Relaxed crystal structures

Li2LaIn (Fm-3m), relaxed in r2SCAN:
{"group": "Fm-3m", "cell": {"a": 7.126}, "sites": [["La", "4a", 0, 0, 0], ["In", "4b", 0.5, 0.5, 0.5], ["Li", "8c", 0.25, 0.25, 0.25]]}

LaMg2In (Fm-3m), relaxed in r2SCAN:
{"group": "Fm-3m", "cell": {"a": 7.379}, "sites": [["La", "4a", 0, 0, 0], ["In", "4b", 0.5, 0.5, 0.5], ["Mg", "8c", 0.25, 0.25, 0.25]]}

LaMg2Cd (Fm-3m), relaxed in PBE:
{"group": "Fm-3m", "cell": {"a": 7.396}, "sites": [["La", "4a", 0, 0, 0], ["Cd", "4b", 0.5, 0.5, 0.5], ["Mg", "8c", 0.25, 0.25, 0.25]]}

Li2LaSn (Fm-3m), relaxed in PBE:
{"group": "Fm-3m", "cell": {"a": 7.034}, "sites": [["La", "4a", 0, 0, 0], ["Sn", "4b", 0.5, 0.5, 0.5], ["Li", "8c", 0.25, 0.25, 0.25]]}

LaYAg2 (Fm-3m), relaxed in r2SCAN:
{"group": "Fm-3m", "cell": {"a": 7.458}, "sites": [["La", "4a", 0, 0, 0], ["Y", "4b", 0.5, 0.5, 0.5], ["Ag", "8c", 0.25, 0.25, 0.25]]}

CaLaMg2 (Fm-3m), relaxed in PBEsol:
{"group": "Fm-3m", "cell": {"a": 7.837}, "sites": [["La", "4a", 0, 0, 0], ["Ca", "4b", 0.5, 0.5, 0.5], ["Mg", "8c", 0.25, 0.25, 0.25]]}

LiLaPd2 (Fm-3m), relaxed in PBEsol:
{"group": "Fm-3m", "cell": {"a": 6.807}, "sites": [["La", "4a", 0, 0, 0], ["Li", "4b", 0.5, 0.5, 0.5], ["Pd", "8c", 0.25, 0.25, 0.25]]}

LaMgCd2 (Fm-3m), relaxed in r2SCAN:
{"group": "Fm-3m", "cell": {"a": 7.422}, "sites": [["La", "4a", 0, 0, 0], ["Mg", "4b", 0.5, 0.5, 0.5], ["Cd", "8c", 0.25, 0.25, 0.25]]}
